Relaxed structures from a DFT study of the etch step *ZnF2 + HF(g) → *ZnF2-F + H (on 1 O) (HF splitting its H-F bond) on fluorinated wurtzite ZnO(10-10), with 11.9 F per nm²

They can include metastable forms and reference structures, such as a clean host or a free molecule. Learned potentials proposed many of the starting structures, and made any amorphous part.

A slab (F32O48Zn64), relaxed in r2SCAN+rVV10 with the first 72 atoms held:
144
Lattice="12.9027 0 0 0 10.3924 0 0 0 27.5" pbc="T T F"
F 0.228 5.084 6
F 6.679 5.086 6.001
F 0.231 10.291 6
F 6.679 10.28 6.001
F 3.348 4.795 6.56
F 9.8 4.792 6.567
F 3.35 9.99 6.565
F 9.803 9.985 6.575
Zn 5.143 0.086 7.165
Zn 11.598 0.092 7.163
Zn 5.142 5.278 7.165
Zn 11.596 5.282 7.165
Zn 1.609 5.006 7.352
Zn 8.059 5.004 7.354
Zn 1.609 10.204 7.354
Zn 8.057 10.197 7.355
O 4.894 1.881 7.752
O 11.345 1.885 7.753
O 4.891 7.072 7.755
O 11.343 7.074 7.755
F 1.657 1.815 7.924
F 8.106 1.809 7.923
F 1.655 7.01 7.924
F 8.105 7.008 7.924
Zn 6.365 2.623 8.646
Zn 12.816 2.628 8.646
O 0.067 4.546 8.565
O 6.515 4.541 8.564
Zn 6.362 7.818 8.645
Zn 12.815 7.821 8.645
O 0.065 9.74 8.562
O 6.511 9.736 8.564
Zn 3.394 2.386 8.68
Zn 9.843 2.387 8.68
Zn 3.392 7.582 8.68
Zn 9.842 7.583 8.68
F 2.96 4.326 8.984
F 9.396 4.321 8.989
F 2.952 9.521 8.988
F 9.393 9.515 8.994
Zn 0.012 5.168 10.414
Zn 6.463 5.165 10.413
Zn 0.011 10.362 10.412
Zn 6.462 10.361 10.413
O 0.014 1.943 10.505
O 6.466 1.941 10.506
O 0.015 7.141 10.506
O 6.466 7.138 10.506
O 3.229 1.921 10.573
O 9.68 1.92 10.573
O 3.228 7.118 10.574
O 9.68 7.115 10.574
Zn 3.212 5.186 10.766
Zn 9.664 5.185 10.766
Zn 3.213 10.382 10.767
Zn 9.664 10.382 10.767
Zn 1.595 2.583 11.441
Zn 4.875 2.57 11.447
Zn 8.046 2.583 11.441
Zn 11.327 2.569 11.447
Zn 1.595 7.781 11.441
Zn 4.876 7.765 11.447
Zn 8.047 7.78 11.441
Zn 11.326 7.766 11.447
O 1.552 4.545 11.519
O 4.884 4.542 11.481
O 8.002 4.544 11.52
O 11.336 4.541 11.481
O 1.551 9.742 11.519
O 4.884 9.737 11.481
O 8.002 9.741 11.52
O 11.336 9.738 11.481
O 1.549 1.962 13.309
O 4.892 1.953 13.343
O 8.002 1.961 13.309
O 11.344 1.954 13.344
Zn 4.904 5.175 13.347
Zn 11.355 5.174 13.348
O 11.344 7.15 13.343
O 1.551 7.157 13.308
O 4.893 7.15 13.344
O 8.001 7.158 13.31
Zn 4.904 10.37 13.348
Zn 11.355 10.371 13.348
Zn 1.569 -0.001 13.375
Zn 1.57 5.194 13.376
Zn 8.02 5.195 13.375
Zn 8.02 10.389 13.377
Zn 3.216 2.601 14.051
Zn 9.667 2.6 14.051
Zn 3.216 7.797 14.05
Zn 9.667 7.796 14.051
O 3.235 4.538 14.211
O 9.685 4.538 14.21
O 3.234 9.734 14.21
O 9.687 9.734 14.211
O 0.009 4.549 14.335
O 6.461 4.55 14.336
O 0.009 9.747 14.336
O 6.46 9.745 14.336
Zn 0.016 2.578 14.425
Zn 6.467 2.58 14.421
Zn 0.016 7.776 14.421
Zn 6.468 7.775 14.426
F 2.955 1.744 15.83
F 9.413 1.742 15.831
F 2.962 6.939 15.831
F 9.407 6.94 15.83
Zn 3.399 4.994 16.106
Zn 9.843 4.995 16.105
Zn 3.392 10.191 16.105
Zn 9.85 10.189 16.106
Zn 6.36 0.041 16.191
Zn 12.812 0.038 16.192
Zn 6.361 5.234 16.192
Zn 12.812 5.237 16.19
O 0.067 1.956 16.275
O 6.52 1.957 16.267
O 0.069 7.153 16.267
O 6.519 7.152 16.275
F 1.664 4.427 16.879
F 8.113 4.42 16.885
F 1.661 9.616 16.885
F 8.115 9.624 16.879
O 4.88 4.488 17.066
O 11.328 4.495 17.062
O 4.876 9.691 17.062
O 11.331 9.683 17.065
Zn 1.612 2.432 17.474
Zn 8.064 2.421 17.471
Zn 1.613 7.617 17.472
Zn 8.063 7.629 17.474
Zn 5.142 2.697 17.66
Zn 11.592 2.708 17.66
Zn 5.141 7.903 17.66
Zn 11.594 7.893 17.659
F 3.349 2.21 18.258
F 9.802 2.212 18.259
F 3.351 7.407 18.259
F 9.801 7.406 18.259
F 6.68 2.501 18.822
F 0.232 2.562 18.823
F 0.229 7.698 18.822
F 6.684 7.76 18.824

A slab (F33HO48Zn64), relaxed in r2SCAN+rVV10 with the first 72 atoms held:
146
Lattice="12.9027 0 0 0 10.3924 0 0 0 27.5" pbc="T T F"
F 0.228 5.084 6
F 6.679 5.086 6.001
F 0.231 10.291 6
F 6.679 10.28 6.001
F 3.348 4.795 6.56
F 9.8 4.792 6.567
F 3.35 9.99 6.565
F 9.803 9.985 6.575
Zn 5.143 0.086 7.165
Zn 11.598 0.092 7.163
Zn 5.142 5.278 7.165
Zn 11.596 5.282 7.165
Zn 1.609 5.006 7.352
Zn 8.059 5.004 7.354
Zn 1.609 10.204 7.354
Zn 8.057 10.197 7.355
O 4.894 1.881 7.752
O 11.345 1.885 7.753
O 4.891 7.072 7.755
O 11.343 7.074 7.755
F 1.657 1.815 7.924
F 8.106 1.809 7.923
F 1.655 7.01 7.924
F 8.105 7.008 7.924
Zn 6.365 2.623 8.646
Zn 12.816 2.628 8.646
O 0.067 4.546 8.565
O 6.515 4.541 8.564
Zn 6.362 7.818 8.645
Zn 12.815 7.821 8.645
O 0.065 9.74 8.562
O 6.511 9.736 8.564
Zn 3.394 2.386 8.68
Zn 9.843 2.387 8.68
Zn 3.392 7.582 8.68
Zn 9.842 7.583 8.68
F 2.96 4.326 8.984
F 9.396 4.321 8.989
F 2.952 9.521 8.988
F 9.393 9.515 8.994
Zn 0.012 5.168 10.414
Zn 6.463 5.165 10.413
Zn 0.011 10.362 10.412
Zn 6.462 10.361 10.413
O 0.014 1.943 10.505
O 6.466 1.941 10.506
O 0.015 7.141 10.506
O 6.466 7.138 10.506
O 3.229 1.921 10.573
O 9.68 1.92 10.573
O 3.228 7.118 10.574
O 9.68 7.115 10.574
Zn 3.212 5.186 10.766
Zn 9.664 5.185 10.766
Zn 3.213 10.382 10.767
Zn 9.664 10.382 10.767
Zn 1.595 2.583 11.441
Zn 4.875 2.57 11.447
Zn 8.046 2.583 11.441
Zn 11.327 2.569 11.447
Zn 1.595 7.781 11.441
Zn 4.876 7.765 11.447
Zn 8.047 7.78 11.441
Zn 11.326 7.766 11.447
O 1.552 4.545 11.519
O 4.884 4.542 11.481
O 8.002 4.544 11.52
O 11.336 4.541 11.481
O 1.551 9.742 11.519
O 4.884 9.737 11.481
O 8.002 9.741 11.52
O 11.336 9.738 11.481
O 1.546 1.953 13.311
O 4.896 1.958 13.346
O 8.003 1.965 13.313
O 11.339 1.956 13.343
Zn 4.898 5.172 13.349
Zn 11.358 5.177 13.346
O 4.892 7.147 13.343
O 1.544 7.158 13.311
O 7.999 7.161 13.308
O 11.347 7.152 13.343
Zn 4.921 10.376 13.339
Zn 11.359 10.374 13.349
Zn 8.022 0.002 13.375
Zn 1.568 5.194 13.378
Zn 8.015 5.198 13.371
Zn 1.565 10.378 13.383
Zn 3.212 7.794 14.049
Zn 9.668 7.802 14.038
Zn 3.212 2.586 14.053
Zn 9.667 2.609 14.053
O 3.231 4.523 14.209
O 9.683 4.547 14.204
O 3.253 9.733 14.177
O 9.686 9.738 14.207
O 0.008 4.53 14.327
O 6.459 4.556 14.336
O 6.466 9.748 14.341
Zn 0.012 2.56 14.425
Zn 6.468 2.586 14.425
Zn 0.015 7.794 14.432
Zn 6.465 7.777 14.422
O 0 9.765 14.354
F 2.937 1.715 15.838
F 9.451 1.752 15.842
F 2.963 6.909 15.817
F 9.398 6.966 15.827
Zn 3.396 4.974 16.106
Zn 9.826 5.028 16.093
Zn 3.434 10.167 16.073
Zn 9.871 10.181 16.097
Zn 6.376 0.042 16.197
Zn 6.361 5.25 16.188
Zn 12.802 5.223 16.173
Zn 12.856 0.018 16.257
O 0.044 1.96 16.296
O 6.526 1.961 16.272
O 0.047 7.131 16.262
O 6.52 7.165 16.275
F 1.701 9.446 16.651
F 1.652 4.411 16.878
F 8.11 4.427 16.884
F 8.131 9.633 16.885
O 4.886 4.496 17.061
O 11.305 4.514 17.051
O 4.892 9.704 17.082
O 11.335 9.68 17.08
Zn 1.608 2.412 17.453
Zn 8.062 2.429 17.471
Zn 1.614 7.571 17.462
Zn 8.064 7.639 17.478
Zn 11.534 2.715 17.586
Zn 5.147 2.713 17.667
Zn 5.141 7.905 17.665
Zn 11.597 7.882 17.659
F 3.359 7.379 18.249
F 9.79 2.209 18.279
F 3.338 2.3 18.267
F 9.8 7.397 18.26
F 0.996 0.441 18.701
F 6.683 2.527 18.829
F 0.236 7.668 18.815
F 6.684 7.748 18.828
F 0.14 2.656 18.877
H 0.526 1.187 19.09

A slab (F33HO48Zn64), relaxed in r2SCAN+rVV10 with the first 72 atoms held:
146
Lattice="12.9027 0 0 0 10.3924 0 0 0 27.5" pbc="T T F"
F 0.228 5.084 6
F 6.679 5.086 6.001
F 0.231 10.291 6
F 6.679 10.28 6.001
F 3.348 4.795 6.56
F 9.8 4.792 6.567
F 3.35 9.99 6.565
F 9.803 9.985 6.575
Zn 5.143 0.086 7.165
Zn 11.598 0.092 7.163
Zn 5.142 5.278 7.165
Zn 11.596 5.282 7.165
Zn 1.609 5.006 7.352
Zn 8.059 5.004 7.354
Zn 1.609 10.204 7.354
Zn 8.057 10.197 7.355
O 4.894 1.881 7.752
O 11.345 1.885 7.753
O 4.891 7.072 7.755
O 11.343 7.074 7.755
F 1.657 1.815 7.924
F 8.106 1.809 7.923
F 1.655 7.01 7.924
F 8.105 7.008 7.924
Zn 6.365 2.623 8.646
Zn 12.816 2.628 8.646
O 0.067 4.546 8.565
O 6.515 4.541 8.564
Zn 6.362 7.818 8.645
Zn 12.815 7.821 8.645
O 0.065 9.74 8.562
O 6.511 9.736 8.564
Zn 3.394 2.386 8.68
Zn 9.843 2.387 8.68
Zn 3.392 7.582 8.68
Zn 9.842 7.583 8.68
F 2.96 4.326 8.984
F 9.396 4.321 8.989
F 2.952 9.521 8.988
F 9.393 9.515 8.994
Zn 0.012 5.168 10.414
Zn 6.463 5.165 10.413
Zn 0.011 10.362 10.412
Zn 6.462 10.361 10.413
O 0.014 1.943 10.505
O 6.466 1.941 10.506
O 0.015 7.141 10.506
O 6.466 7.138 10.506
O 3.229 1.921 10.573
O 9.68 1.92 10.573
O 3.228 7.118 10.574
O 9.68 7.115 10.574
Zn 3.212 5.186 10.766
Zn 9.664 5.185 10.766
Zn 3.213 10.382 10.767
Zn 9.664 10.382 10.767
Zn 1.595 2.583 11.441
Zn 4.875 2.57 11.447
Zn 8.046 2.583 11.441
Zn 11.327 2.569 11.447
Zn 1.595 7.781 11.441
Zn 4.876 7.765 11.447
Zn 8.047 7.78 11.441
Zn 11.326 7.766 11.447
O 1.552 4.545 11.519
O 4.884 4.542 11.481
O 8.002 4.544 11.52
O 11.336 4.541 11.481
O 1.551 9.742 11.519
O 4.884 9.737 11.481
O 8.002 9.741 11.52
O 11.336 9.738 11.481
O 1.541 1.952 13.311
O 4.897 1.961 13.344
O 7.997 1.972 13.311
O 11.346 1.957 13.349
Zn 4.903 5.175 13.345
Zn 11.361 5.177 13.346
O 4.896 7.149 13.342
O 1.542 7.163 13.322
O 8.002 7.159 13.309
Zn 4.924 10.38 13.335
Zn 8.01 0.01 13.366
Zn 1.567 5.196 13.376
Zn 8.011 5.197 13.371
O 11.353 7.153 13.354
Zn 1.561 10.377 13.385
Zn 11.365 10.372 13.351
Zn 3.208 2.584 14.045
Zn 9.668 2.605 14.044
Zn 3.218 7.806 14.04
Zn 9.669 7.809 14.036
O 3.235 4.525 14.192
O 9.681 4.545 14.197
O 3.257 9.742 14.172
O 9.675 9.745 14.178
O 0.01 4.527 14.326
O 6.457 4.557 14.343
O 6.465 9.747 14.342
Zn 0.019 2.553 14.45
Zn 6.465 2.587 14.429
Zn 6.468 7.776 14.423
O 0.001 9.76 14.36
Zn 0.015 7.794 14.45
F 2.957 1.748 15.835
F 9.395 1.76 15.832
F 2.999 6.91 15.811
F 9.417 6.974 15.832
Zn 3.412 4.946 16.086
Zn 9.824 5.014 16.081
Zn 3.446 10.217 16.062
Zn 9.823 10.21 16.068
Zn 6.372 0.041 16.197
Zn 6.354 5.241 16.199
Zn 12.824 5.162 16.185
Zn 12.827 0.06 16.267
O 0.051 1.981 16.327
O 6.516 1.959 16.276
O 0.072 7.09 16.302
O 6.525 7.156 16.274
F 1.711 9.482 16.615
F 1.682 4.419 16.861
F 8.108 4.432 16.886
F 8.116 9.621 16.893
O 11.298 9.619 16.966
O 4.883 4.485 17.079
O 11.292 4.553 17.071
O 4.886 9.696 17.072
Zn 1.661 7.595 17.378
Zn 8.059 2.437 17.477
Zn 8.075 7.626 17.477
Zn 1.579 2.412 17.572
Zn 11.56 7.839 17.55
Zn 5.135 2.691 17.669
Zn 11.577 2.77 17.694
Zn 5.147 7.902 17.655
F 3.345 2.196 18.276
F 9.8 2.223 18.267
F 3.349 7.401 18.256
F 9.817 7.374 18.271
F 0.563 0.239 18.687
F 0.295 8.168 18.732
F 6.679 2.524 18.83
F 0.223 2.941 18.833
F 6.688 7.734 18.823
H 0.463 9.682 18.836

A slab (F33HO48Zn64), relaxed in r2SCAN+rVV10 with the first 72 atoms held:
146
Lattice="12.9027 0 0 0 10.3924 0 0 0 27.5" pbc="T T F"
F 0.228 5.084 6
F 6.679 5.086 6.001
F 0.231 10.291 6
F 6.679 10.28 6.001
F 3.348 4.795 6.56
F 9.8 4.792 6.567
F 3.35 9.99 6.565
F 9.803 9.985 6.575
Zn 5.143 0.086 7.165
Zn 11.598 0.092 7.163
Zn 5.142 5.278 7.165
Zn 11.596 5.282 7.165
Zn 1.609 5.006 7.352
Zn 8.059 5.004 7.354
Zn 1.609 10.204 7.354
Zn 8.057 10.197 7.355
O 4.894 1.881 7.752
O 11.345 1.885 7.753
O 4.891 7.072 7.755
O 11.343 7.074 7.755
F 1.657 1.815 7.924
F 8.106 1.809 7.923
F 1.655 7.01 7.924
F 8.105 7.008 7.924
Zn 6.365 2.623 8.646
Zn 12.816 2.628 8.646
O 0.067 4.546 8.565
O 6.515 4.541 8.564
Zn 6.362 7.818 8.645
Zn 12.815 7.821 8.645
O 0.065 9.74 8.562
O 6.511 9.736 8.564
Zn 3.394 2.386 8.68
Zn 9.843 2.387 8.68
Zn 3.392 7.582 8.68
Zn 9.842 7.583 8.68
F 2.96 4.326 8.984
F 9.396 4.321 8.989
F 2.952 9.521 8.988
F 9.393 9.515 8.994
Zn 0.012 5.168 10.414
Zn 6.463 5.165 10.413
Zn 0.011 10.362 10.412
Zn 6.462 10.361 10.413
O 0.014 1.943 10.505
O 6.466 1.941 10.506
O 0.015 7.141 10.506
O 6.466 7.138 10.506
O 3.229 1.921 10.573
O 9.68 1.92 10.573
O 3.228 7.118 10.574
O 9.68 7.115 10.574
Zn 3.212 5.186 10.766
Zn 9.664 5.185 10.766
Zn 3.213 10.382 10.767
Zn 9.664 10.382 10.767
Zn 1.595 2.583 11.441
Zn 4.875 2.57 11.447
Zn 8.046 2.583 11.441
Zn 11.327 2.569 11.447
Zn 1.595 7.781 11.441
Zn 4.876 7.765 11.447
Zn 8.047 7.78 11.441
Zn 11.326 7.766 11.447
O 1.552 4.545 11.519
O 4.884 4.542 11.481
O 8.002 4.544 11.52
O 11.336 4.541 11.481
O 1.551 9.742 11.519
O 4.884 9.737 11.481
O 8.002 9.741 11.52
O 11.336 9.738 11.481
O 4.901 1.944 13.327
O 1.585 1.964 13.307
Zn 11.322 5.146 13.343
Zn 4.895 5.195 13.34
O 1.61 7.132 13.286
O 7.993 7.146 13.304
O 11.34 7.125 13.335
O 4.91 7.164 13.33
Zn 4.912 10.361 13.35
Zn 11.32 10.383 13.35
Zn 1.57 0 13.368
Zn 8.027 0.049 13.379
O 8.075 2.015 13.36
O 11.303 1.962 13.357
Zn 1.563 5.179 13.374
Zn 7.996 5.176 13.375
Zn 9.659 7.814 14.008
Zn 3.25 2.604 14.064
Zn 3.242 7.805 14.069
O 3.226 4.543 14.209
O 9.661 4.574 14.238
O 9.674 9.742 14.216
O 3.224 9.75 14.217
Zn 0.01 2.558 14.318
Zn 9.709 2.583 14.347
O 6.431 4.548 14.337
O 12.895 4.525 14.347
Zn 0.045 7.765 14.32
O 12.901 9.73 14.283
O 6.472 9.762 14.346
Zn 6.475 2.574 14.407
Zn 6.478 7.786 14.428
F 3.035 1.805 15.88
F 3.259 7.007 15.873
F 9.343 7.143 15.851
F 9.061 1.492 16.007
Zn 9.81 5.199 16.045
F 11.056 3.059 16.077
Zn 3.37 5.025 16.09
Zn 12.798 5.327 16.116
O 0.297 7.198 16.134
Zn 3.352 10.211 16.102
Zn 6.306 0.052 16.203
O 0.276 1.654 16.155
Zn 6.287 5.224 16.187
Zn 9.741 9.998 16.172
Zn 12.758 10.052 16.214
O 6.35 1.985 16.261
O 6.422 7.143 16.266
H 12.331 2.038 16.462
F 1.6 4.396 16.789
F 8.104 4.475 16.801
O 11.244 9.336 17.012
F 7.982 9.576 16.976
F 1.662 9.651 16.985
O 4.81 4.509 17.107
O 4.818 9.692 17.073
O 11.243 5.451 17.285
Zn 7.894 2.49 17.45
Zn 1.559 2.465 17.457
Zn 1.526 7.627 17.548
Zn 7.834 7.605 17.573
Zn 4.955 7.865 17.601
Zn 4.997 2.696 17.652
Zn 11.347 7.505 17.674
Zn 11.127 3.691 18.059
F 3.199 2.259 18.36
F 3.207 7.406 18.362
F 9.492 7.39 18.427
F 9.531 2.782 18.474
F 12.837 2.961 18.497
F 6.533 2.498 18.826
F 0.052 7.543 18.794
F 6.397 7.623 18.867

A slab (F33HO48Zn64), relaxed in r2SCAN+rVV10 with the first 72 atoms held:
146
Lattice="12.9027 0 0 0 10.3924 0 0 0 27.5" pbc="T T F"
F 0.228 5.084 6
F 6.679 5.086 6.001
F 0.231 10.291 6
F 6.679 10.28 6.001
F 3.348 4.795 6.56
F 9.8 4.792 6.567
F 3.35 9.99 6.565
F 9.803 9.985 6.575
Zn 5.143 0.086 7.165
Zn 11.598 0.092 7.163
Zn 5.142 5.278 7.165
Zn 11.596 5.282 7.165
Zn 1.609 5.006 7.352
Zn 8.059 5.004 7.354
Zn 1.609 10.204 7.354
Zn 8.057 10.197 7.355
O 4.894 1.881 7.752
O 11.345 1.885 7.753
O 4.891 7.072 7.755
O 11.343 7.074 7.755
F 1.657 1.815 7.924
F 8.106 1.809 7.923
F 1.655 7.01 7.924
F 8.105 7.008 7.924
Zn 6.365 2.623 8.646
Zn 12.816 2.628 8.646
O 0.067 4.546 8.565
O 6.515 4.541 8.564
Zn 6.362 7.818 8.645
Zn 12.815 7.821 8.645
O 0.065 9.74 8.562
O 6.511 9.736 8.564
Zn 3.394 2.386 8.68
Zn 9.843 2.387 8.68
Zn 3.392 7.582 8.68
Zn 9.842 7.583 8.68
F 2.96 4.326 8.984
F 9.396 4.321 8.989
F 2.952 9.521 8.988
F 9.393 9.515 8.994
Zn 0.012 5.168 10.414
Zn 6.463 5.165 10.413
Zn 0.011 10.362 10.412
Zn 6.462 10.361 10.413
O 0.014 1.943 10.505
O 6.466 1.941 10.506
O 0.015 7.141 10.506
O 6.466 7.138 10.506
O 3.229 1.921 10.573
O 9.68 1.92 10.573
O 3.228 7.118 10.574
O 9.68 7.115 10.574
Zn 3.212 5.186 10.766
Zn 9.664 5.185 10.766
Zn 3.213 10.382 10.767
Zn 9.664 10.382 10.767
Zn 1.595 2.583 11.441
Zn 4.875 2.57 11.447
Zn 8.046 2.583 11.441
Zn 11.327 2.569 11.447
Zn 1.595 7.781 11.441
Zn 4.876 7.765 11.447
Zn 8.047 7.78 11.441
Zn 11.326 7.766 11.447
O 1.552 4.545 11.519
O 4.884 4.542 11.481
O 8.002 4.544 11.52
O 11.336 4.541 11.481
O 1.551 9.742 11.519
O 4.884 9.737 11.481
O 8.002 9.741 11.52
O 11.336 9.738 11.481
O 1.627 1.932 13.25
O 4.906 1.954 13.315
O 8.014 1.967 13.294
O 11.368 1.97 13.348
Zn 11.347 5.15 13.345
O 1.552 7.132 13.304
O 11.319 7.128 13.333
O 8.024 7.166 13.331
Zn 11.356 10.391 13.336
Zn 8.023 0.007 13.386
Zn 1.568 5.163 13.378
Zn 4.881 5.151 13.358
Zn 8.002 5.193 13.37
O 4.879 7.139 13.354
Zn 1.539 10.378 13.391
Zn 4.888 10.38 13.357
Zn 3.225 2.539 14.132
Zn 9.683 2.566 14.095
Zn 3.209 7.815 14.061
Zn 9.674 7.849 14.066
O 3.214 4.505 14.232
O 9.674 4.523 14.217
O 3.21 9.749 14.23
O 6.454 4.544 14.346
O 12.897 4.472 14.335
O 6.461 9.757 14.34
O 9.715 9.787 14.282
Zn 0.1 2.491 14.429
Zn 6.46 2.554 14.422
Zn 0.006 7.747 14.377
Zn 6.457 7.789 14.414
O 12.864 9.708 14.361
F 8.932 1.822 15.81
F 2.865 6.938 15.821
O 1.025 1.658 15.926
F 3.678 1.837 15.926
F 9.602 7.028 15.888
Zn 9.86 0.068 16.115
Zn 3.353 5.012 16.106
Zn 9.769 5.02 16.067
Zn 12.791 5.154 16.145
Zn 3.29 10.262 16.129
Zn 6.292 0.048 16.202
Zn 12.894 0.087 16.187
F 11.305 1.63 16.17
Zn 6.321 5.245 16.188
O 12.899 7.089 16.217
O 6.372 1.967 16.279
O 6.552 7.161 16.262
F 8.083 4.472 16.932
F 8.166 9.698 16.896
F 1.61 4.487 16.969
F 1.645 9.488 16.956
O 4.808 9.612 16.995
O 4.829 4.586 17.106
O 11.246 4.692 17.156
O 11.352 9.583 17.157
Zn 1.615 2.458 17.509
Zn 7.827 2.472 17.508
Zn 1.551 7.535 17.474
Zn 11.476 7.519 17.525
Zn 8.009 7.718 17.476
Zn 4.965 2.724 17.567
Zn 5.07 7.858 17.647
Zn 11.226 2.906 17.758
H 11.312 9.935 18.058
F 9.55 2.169 18.346
F 3.295 7.305 18.263
F 9.726 7.497 18.329
F 3.235 2.34 18.436
F 12.863 2.36 18.563
F 6.459 2.602 18.845
F 0.089 7.578 18.766
F 6.617 7.785 18.819
